Relaxed structures from a DFT study of Cr on Ga's site at the Ga core of the 90° Shockley partial in GaAs (F-43m)

They can include metastable forms and reference structures, such as a clean host or a free molecule. Learned potentials proposed many of the starting structures, and made any amorphous part.

The defect in the dipole's cell (As288CrGa287, net moment 5 μB), relaxed in r2SCAN:
576
Lattice="19.6274 -19.6999 0.0151 21.968 19.6999 -0.0305 0 0 16.0337" pbc="T T T"
As 20.443 -16.824 0.017
Ga 22.734 -15.992 0.021
As 15.682 -13.533 0.013
As 22.628 -13.536 0.012
Ga 18.003 -12.71 0.015
Ga 24.907 -12.673 0.005
As 10.981 -10.255 0.024
As 17.97 -10.25 0.008
Ga 20.289 -9.432 0.006
As 20.323 -6.974 0.001
As 27.201 -6.981 -0.004
Ga 29.505 -6.194 0.014
Ga 8.623 -6.099 0.02
Ga 22.639 -6.149 -0.002
As 29.56 -3.738 0.007
As 8.562 -3.629 0.023
Ga 3.828 -2.866 0.022
Ga 1.13 0.419 0.03
Cr 13.417 0.421 0.018
As 35.447 2.826 0.005
As 7.641 2.903 -0.003
Ga 23.452 3.707 -0.012
Ga 37.759 3.71 -0.008
As 16.673 6.142 -0.006
As 30.598 6.104 0.029
As 23.573 6.163 -0.007
Ga 18.969 6.965 -0.01
Ga 25.905 6.979 0
Ga 32.937 6.956 0.001
As 12.136 9.421 -0.016
As 19.012 9.42 -0.003
As 25.95 9.443 -0.002
Ga 14.433 10.21 0.02
Ga 21.311 10.256 -0.009
Ga 28.279 10.27 0.011
As 21.283 12.714 -0.011
As 28.267 12.74 -0.003
Ga 16.691 13.467 -0.013
Ga 23.588 13.542 -0.011
As 23.488 15.999 -0.018
Ga 18.855 16.8 -0.02
As 3.481 -0.414 0.095
Ga 8.091 0.457 0.091
Ga 30.581 3.618 0.081
As 14.407 12.649 0.062
Ga 31.871 -3.012 0.206
As 32.426 -0.624 0.709
As 34.723 -0.612 1.748
Ga 11.35 0.708 1.756
As 12.252 -3.596 1.887
As 28.783 -0.469 1.945
As 14.947 -0.35 1.908
Ga 24.304 0.427 1.927
Ga 13.243 3.801 1.942
As 16.988 -16.817 2.015
Ga 19.293 -15.985 2.02
As 19.174 -13.533 2.015
As 26.048 -13.495 1.996
Ga 14.472 -12.746 2.018
Ga 21.478 -12.713 2.014
As 14.467 -10.265 2.011
As 21.441 -10.258 2.007
As 28.306 -10.243 1.989
Ga 30.618 -9.499 1.998
Ga 9.815 -9.397 2.032
Ga 16.802 -9.433 2.013
Ga 23.741 -9.429 2.007
As 30.607 -7.073 2.004
As 16.84 -6.966 2.012
As 23.769 -6.977 2.001
As 9.83 -6.906 2.023
Ga 26.072 -6.167 1.997
Ga 12.18 -6.073 1.957
Ga 19.176 -6.15 2.006
As 5.05 -3.661 2.031
As 19.297 -3.691 2.005
As 26.165 -3.711 1.992
Ga 35.11 -3.029 2.004
Ga 21.632 -2.858 1.993
Ga 28.469 -2.926 2.008
Ga 14.67 -2.783 1.977
As 21.946 -0.41 1.972
Ga 17.306 0.402 1.961
Ga 39.285 0.431 1.975
As 4.252 2.874 2.009
As 17.659 2.853 1.976
As 24.621 2.873 1.98
As 10.921 3.067 1.962
Ga 34.155 3.572 2.009
Ga 19.973 3.685 1.985
Ga 26.996 3.67 1.993
Ga 6.498 3.768 1.984
As 20.107 6.144 1.993
As 27.08 6.139 1.998
As 34.101 6.072 1.996
As 13.262 6.229 1.999
Ga 29.43 6.941 2.039
Ga 8.702 7.028 1.952
Ga 15.566 6.978 1.999
Ga 22.418 6.982 1.995
As 15.579 9.416 2.019
As 22.468 9.442 1.997
As 29.46 9.429 2.015
Ga 17.868 10.237 2.002
Ga 24.784 10.272 1.999
As 17.834 12.687 2.002
As 24.77 12.735 1.996
Ga 20.12 13.523 1.994
Ga 27.091 13.574 2.003
As 20.013 15.977 1.983
Ga 22.294 16.816 1.982
As 21.975 19.273 1.989
Ga 32.894 -6.298 2.109
Ga 7.376 -2.786 2.061
Ga 4.705 0.431 2.066
As 31.706 2.772 2.132
As 32.859 -3.869 2.229
As 7.122 -0.321 2.204
Ga 31.034 0.395 2.441
Ga 11.155 -2.822 3.938
As 11.753 -0.42 3.858
As 38.091 -0.429 3.92
Ga 27.639 0.405 3.902
Ga 35.706 0.415 3.881
As 20.447 -16.825 4.022
Ga 22.737 -15.994 4.03
As 15.678 -13.545 4.017
As 22.622 -13.544 4.018
Ga 18.002 -12.72 4.016
Ga 24.91 -12.714 4.016
As 10.981 -10.267 4.029
As 17.973 -10.262 4.011
As 24.866 -10.269 4.009
Ga 27.159 -9.467 3.999
Ga 13.306 -9.398 4.01
Ga 20.291 -9.44 4.01
As 20.328 -6.983 4.003
As 27.158 -7.035 4.002
As 13.328 -6.912 3.993
Ga 29.468 -6.326 4.007
Ga 22.64 -6.151 4.002
Ga 15.682 -6.113 4.015
Ga 8.669 -6.024 4.035
As 29.462 -3.911 3.996
As 36.242 -3.766 4.028
As 22.756 -3.696 3.993
As 15.771 -3.648 4.013
As 8.682 -3.517 4.046
Ga 3.799 -2.875 4.022
Ga 25.069 -2.871 3.991
Ga 18.144 -2.847 4.002
As 3.479 -0.417 4.016
As 18.423 -0.398 4.001
As 25.337 -0.419 3.963
Ga 1.151 0.422 3.994
Ga 14.082 0.399 4.033
Ga 20.798 0.419 3.983
As 28.14 2.829 4.02
As 14.267 2.874 3.964
As 21.122 2.867 3.983
As 35.419 2.857 3.997
As 7.561 3.007 4.02
Ga 16.567 3.68 3.989
Ga 23.46 3.698 3.983
Ga 37.757 3.698 3.981
Ga 9.817 3.868 4.008
As 16.672 6.137 4.004
As 23.581 6.161 3.993
As 9.833 6.283 3.968
Ga 32.938 6.94 4.009
Ga 12.139 7.025 4.001
Ga 18.971 6.959 3.998
Ga 25.913 6.984 3.998
As 19.009 9.413 4.002
As 12.13 9.452 4.006
As 25.963 9.454 4
Ga 14.441 10.197 4.032
Ga 21.306 10.25 4.001
Ga 28.295 10.293 4.011
As 21.276 12.707 3.998
As 28.303 12.777 4.004
Ga 16.692 13.484 4.014
Ga 23.578 13.534 3.996
As 23.468 15.989 3.988
Ga 18.858 16.818 3.98
Ga 30.565 3.609 4.127
As 30.592 6.095 4.071
As 14.425 12.626 4.073
Ga 31.675 -3.038 4.231
Ga 8.081 0.624 4.335
As 31.159 -0.637 4.753
Ga 10.277 0.624 5.451
As 28.851 -0.613 5.763
As 34.789 -0.477 5.929
Ga 39.267 0.419 5.933
As 10.935 2.949 5.941
As 16.964 -16.827 6.019
Ga 19.277 -15.999 6.024
As 19.164 -13.544 6.023
As 26.039 -13.495 6.038
Ga 14.51 -12.708 6.022
Ga 21.47 -12.723 6.024
As 21.433 -10.268 6.017
As 14.488 -10.242 6.01
As 28.303 -10.235 6.01
Ga 30.611 -9.474 6.028
Ga 9.816 -9.403 6.034
Ga 16.819 -9.429 6.013
Ga 23.732 -9.439 6.011
As 16.857 -6.971 6.002
As 23.756 -6.99 6.008
As 30.605 -7.045 6.034
As 9.828 -6.913 6.036
Ga 19.188 -6.15 6.004
Ga 26.058 -6.194 6.007
Ga 12.177 -6.071 6.018
As 5 -3.704 6.023
As 19.312 -3.694 5.99
As 26.127 -3.748 6.004
As 12.231 -3.584 6.023
Ga 28.426 -3.016 5.98
Ga 21.644 -2.86 5.995
Ga 35.084 -2.94 6.015
Ga 7.302 -2.818 6.034
Ga 14.646 -2.79 6.043
As 21.948 -0.411 5.979
Ga 24.275 0.439 5.977
As 4.227 2.876 6.029
As 17.683 2.862 5.999
As 24.602 2.883 5.996
Ga 13.231 3.731 5.978
Ga 20 3.685 5.993
Ga 26.963 3.697 5.995
Ga 34.235 3.687 6.039
Ga 6.484 3.765 6.045
As 20.115 6.145 6.002
As 34.154 6.149 6.013
As 13.253 6.176 5.991
As 27.068 6.158 6.009
Ga 8.696 7.033 5.988
Ga 15.555 6.962 6.012
Ga 22.426 6.974 5.999
Ga 29.414 6.968 6.047
As 15.575 9.404 6.033
As 22.466 9.433 6.003
As 29.453 9.445 6.023
Ga 17.869 10.223 6.007
Ga 24.78 10.254 6.004
As 17.843 12.669 6.006
As 24.751 12.714 6.001
Ga 20.121 13.53 6
Ga 27.067 13.541 6.002
As 20.014 15.989 5.989
Ga 22.298 16.826 5.992
As 21.997 19.287 5.969
Ga 32.902 -6.285 6.087
As 6.748 -0.406 6.119
Ga 4.472 0.414 6.073
Ga 17.318 0.414 6.05
As 31.906 2.823 6.147
As 32.87 -3.852 6.164
As 14.93 -0.338 6.184
Ga 32.553 0.44 6.446
As 10.174 -0.398 7.707
Ga 10.819 -2.79 7.929
As 25.482 -0.414 7.924
Ga 27.878 0.42 7.89
Ga 35.94 0.389 7.889
As 20.43 -16.827 8.036
Ga 22.717 -15.994 8.04
As 15.683 -13.536 8.031
As 22.621 -13.537 8.031
Ga 18.005 -12.716 8.03
Ga 24.9 -12.673 8.027
As 10.981 -10.258 8.041
As 17.974 -10.258 8.022
As 24.876 -10.229 8.02
Ga 13.316 -9.425 8.018
Ga 20.291 -9.435 8.021
Ga 27.176 -9.418 8.011
As 13.36 -6.953 7.997
As 20.326 -6.976 8.013
As 27.198 -6.974 8.015
Ga 29.505 -6.191 8.03
Ga 8.596 -6.124 8.04
Ga 15.709 -6.149 8.009
Ga 22.641 -6.148 8.013
As 36.235 -3.791 8.003
As 8.506 -3.667 8.044
As 15.836 -3.695 7.996
As 22.761 -3.687 8.004
As 29.561 -3.735 8.024
Ga 3.812 -2.869 8.04
Ga 18.194 -2.871 8.003
Ga 25.078 -2.857 8.002
As 18.538 -0.427 7.989
As 38.243 -0.434 7.974
Ga 20.851 0.422 7.983
As 35.448 2.825 8.022
As 7.627 2.882 8.016
As 21.133 2.871 8.002
As 28.174 2.859 7.978
As 14.356 3.008 8.006
Ga 23.462 3.707 8.002
Ga 37.761 3.707 8.009
Ga 9.865 3.789 7.956
Ga 16.64 3.751 8.007
As 30.597 6.103 8.045
As 9.836 6.221 7.974
As 16.707 6.187 8.016
As 23.575 6.163 8.009
Ga 12.136 6.99 7.994
Ga 19.001 6.991 8.009
Ga 25.905 6.975 8.016
Ga 32.936 6.953 8.018
As 12.133 9.42 8.002
As 19.022 9.439 8.015
As 25.944 9.436 8.015
Ga 14.431 10.21 8.038
Ga 21.319 10.264 8.008
Ga 28.27 10.256 8.028
As 21.283 12.72 8.007
As 28.247 12.721 8.015
Ga 16.692 13.467 8.005
Ga 23.585 13.542 8.007
As 23.477 15.997 8
Ga 18.858 16.801 7.998
As 3.454 -0.418 8.114
Ga 1.114 0.415 8.051
Ga 7.889 0.399 8.11
Ga 30.579 3.617 8.097
As 14.407 12.648 8.079
Ga 31.873 -3.011 8.223
Ga 13.879 0.625 8.256
As 32.429 -0.623 8.727
Ga 11.651 0.621 9.333
As 34.726 -0.612 9.763
As 12.251 -3.573 9.876
Ga 24.318 0.429 9.942
As 10.973 2.942 9.927
As 16.986 -16.818 10.036
Ga 19.29 -15.986 10.043
As 19.172 -13.535 10.035
As 26.044 -13.503 10.014
Ga 14.472 -12.75 10.036
Ga 21.476 -12.713 10.034
As 14.469 -10.27 10.028
As 21.44 -10.258 10.025
As 28.302 -10.241 10.006
Ga 30.613 -9.496 10.014
Ga 9.817 -9.394 10.049
Ga 16.806 -9.443 10.027
Ga 23.739 -9.426 10.025
As 30.606 -7.07 10.019
As 16.849 -6.98 10.023
As 23.767 -6.974 10.019
As 9.834 -6.902 10.036
Ga 19.182 -6.156 10.02
Ga 26.07 -6.161 10.016
Ga 12.184 -6.056 9.964
As 19.312 -3.697 10.017
As 26.162 -3.706 10.01
Ga 35.111 -3.031 10.022
Ga 21.644 -2.857 10.007
Ga 28.467 -2.924 10.024
Ga 14.699 -2.816 9.978
As 28.778 -0.467 9.96
As 15.222 -0.405 10.01
As 21.968 -0.408 9.986
Ga 17.507 0.41 10.018
Ga 39.29 0.43 10.001
As 4.237 2.871 10.027
As 17.712 2.868 10.01
As 24.625 2.876 9.999
Ga 34.154 3.571 10.026
Ga 20.013 3.698 10.011
Ga 26.999 3.671 10.012
Ga 6.488 3.755 9.989
Ga 13.218 3.827 9.991
As 27.082 6.14 10.016
As 34.1 6.071 10.013
As 13.27 6.246 10.014
As 20.124 6.154 10.013
Ga 8.695 7.03 9.966
Ga 15.575 6.988 10.022
Ga 22.43 6.987 10.015
As 15.582 9.424 10.037
As 22.471 9.445 10.015
As 29.462 9.43 10.032
Ga 17.872 10.243 10.021
Ga 24.785 10.27 10.018
As 17.836 12.691 10.021
As 24.763 12.731 10.014
Ga 20.121 13.526 10.013
Ga 27.082 13.566 10.022
As 20.013 15.979 10.003
Ga 22.294 16.818 10.005
As 21.983 19.276 10.025
Ga 32.893 -6.298 10.126
As 5.03 -3.673 10.05
Ga 7.349 -2.8 10.092
Ga 4.65 0.424 10.105
As 31.704 2.772 10.149
Ga 29.431 6.942 10.057
As 32.858 -3.868 10.246
As 7.028 -0.347 10.252
Ga 31.03 0.396 10.456
As 11.801 -0.368 11.637
Ga 11.203 -2.75 11.937
As 38.087 -0.429 11.94
Ga 27.638 0.406 11.923
Ga 35.702 0.415 11.899
Ga 9.851 3.832 11.939
As 20.448 -16.825 12.046
Ga 22.738 -15.994 12.05
As 15.678 -13.545 12.036
As 22.622 -13.543 12.039
Ga 18.001 -12.719 12.036
Ga 24.91 -12.715 12.031
As 10.982 -10.265 12.046
As 17.972 -10.261 12.031
As 24.865 -10.269 12.026
Ga 27.158 -9.465 12.016
Ga 13.307 -9.394 12.023
Ga 20.29 -9.439 12.029
As 20.327 -6.982 12.024
As 27.157 -7.033 12.019
As 13.332 -6.907 11.999
Ga 29.467 -6.325 12.024
Ga 15.691 -6.124 12.021
Ga 22.638 -6.148 12.021
Ga 8.681 -6.008 12.047
As 29.46 -3.91 12.012
As 36.241 -3.765 12.047
As 15.797 -3.668 12.015
As 22.755 -3.693 12.014
As 8.714 -3.5 12.05
Ga 3.803 -2.876 12.048
Ga 18.168 -2.854 12.015
Ga 25.069 -2.868 12.011
As 25.335 -0.415 11.988
Ga 1.159 0.422 12.04
Ga 14.115 0.374 12.015
Ga 20.864 0.419 12.022
As 28.14 2.831 12.039
As 14.281 2.864 11.969
As 21.138 2.872 12.016
As 35.417 2.857 12.015
As 7.58 2.996 12.016
Ga 16.572 3.68 12.009
Ga 23.471 3.703 12.009
Ga 37.756 3.698 12.001
As 16.678 6.138 12.021
As 23.587 6.165 12.015
As 9.842 6.257 11.958
Ga 32.938 6.942 12.027
Ga 12.137 7.033 12.011
Ga 18.976 6.961 12.016
Ga 25.919 6.988 12.017
As 19.012 9.415 12.02
As 12.128 9.458 12.02
As 25.968 9.458 12.018
Ga 14.44 10.2 12.049
Ga 21.309 10.252 12.02
Ga 28.3 10.3 12.028
As 21.278 12.709 12.017
As 28.312 12.785 12.019
Ga 16.691 13.485 12.033
Ga 23.58 13.535 12.016
As 23.471 15.991 12.01
Ga 18.857 16.819 12
As 3.491 -0.417 12.083
As 18.525 -0.412 12.061
Ga 30.564 3.611 12.145
As 30.592 6.097 12.089
As 14.424 12.628 12.09
Ga 31.672 -3.038 12.248
Ga 8.089 0.608 12.321
As 31.155 -0.636 12.77
Ga 10.369 0.671 13.282
As 28.849 -0.615 13.782
As 34.782 -0.477 13.946
As 10.95 2.977 13.917
As 16.966 -16.824 14.039
Ga 19.279 -15.996 14.045
As 19.164 -13.541 14.043
As 26.05 -13.495 14.049
Ga 14.509 -12.703 14.039
Ga 21.471 -12.721 14.042
As 21.432 -10.266 14.036
As 14.486 -10.236 14.026
As 28.309 -10.245 14.019
Ga 30.612 -9.474 14.044
Ga 9.819 -9.395 14.05
Ga 16.817 -9.422 14.033
Ga 23.732 -9.438 14.028
As 16.853 -6.964 14.024
As 23.754 -6.989 14.027
As 9.839 -6.902 14.047
Ga 26.058 -6.194 14.025
Ga 12.187 -6.055 14.022
Ga 19.185 -6.149 14.025
As 5.027 -3.691 14.041
As 19.309 -3.695 14.019
As 26.125 -3.749 14.023
As 12.263 -3.572 14.015
Ga 28.424 -3.018 13.998
Ga 21.642 -2.86 14.02
Ga 35.082 -2.94 14.033
Ga 7.345 -2.82 14.043
Ga 14.679 -2.77 14.027
As 21.961 -0.413 14.031
Ga 17.308 0.402 14.045
Ga 24.284 0.44 14.012
Ga 39.261 0.421 13.955
As 4.25 2.879 14.044
As 17.664 2.853 14.024
As 24.606 2.884 14.021
Ga 13.256 3.733 13.996
Ga 19.981 3.683 14.017
Ga 26.965 3.699 14.017
Ga 6.507 3.767 14.038
As 20.111 6.143 14.021
As 13.255 6.181 13.994
As 27.071 6.161 14.029
As 34.154 6.151 14.03
Ga 8.71 7.02 13.983
Ga 15.552 6.964 14.026
Ga 22.423 6.975 14.018
As 15.576 9.406 14.049
As 22.468 9.435 14.021
As 29.457 9.451 14.04
Ga 17.869 10.223 14.024
Ga 24.784 10.26 14.022
As 17.843 12.669 14.024
As 24.762 12.721 14.018
Ga 20.121 13.53 14.019
Ga 27.08 13.552 14.018
As 20.015 15.988 14.008
Ga 22.298 16.826 14.012
As 21.99 19.286 13.997
As 30.604 -7.045 14.051
Ga 32.901 -6.285 14.104
Ga 4.55 0.424 14.119
Ga 34.233 3.689 14.056
Ga 29.416 6.972 14.065
As 32.868 -3.852 14.181
As 6.865 -0.397 14.184
As 14.941 -0.339 14.153
As 31.905 2.824 14.164
Ga 32.547 0.44 14.464
As 10.576 -0.329 15.68
Ga 27.882 0.42 15.913
Ga 35.932 0.39 15.906
Ga 9.866 3.809 15.932
As 24.88 -10.23 16.034
Ga 13.315 -9.416 16.034
Ga 27.182 -9.426 16.023
As 13.356 -6.944 16.011
Ga 15.703 -6.129 16.031
As 36.233 -3.791 16.019
As 15.814 -3.675 16.021
As 22.758 -3.689 16.027
Ga 18.172 -2.866 16.025
Ga 25.077 -2.859 16.022
Ga 10.908 -2.783 15.958
As 18.481 -0.421 16.022
As 25.489 -0.417 15.953
As 38.232 -0.436 15.989
Ga 20.81 0.419 16.015
As 14.255 2.841 16.006
As 21.118 2.868 16.021
As 28.176 2.859 15.997
Ga 16.522 3.689 16.014
As 9.848 6.235 15.984
Ga 12.152 6.991 16.004
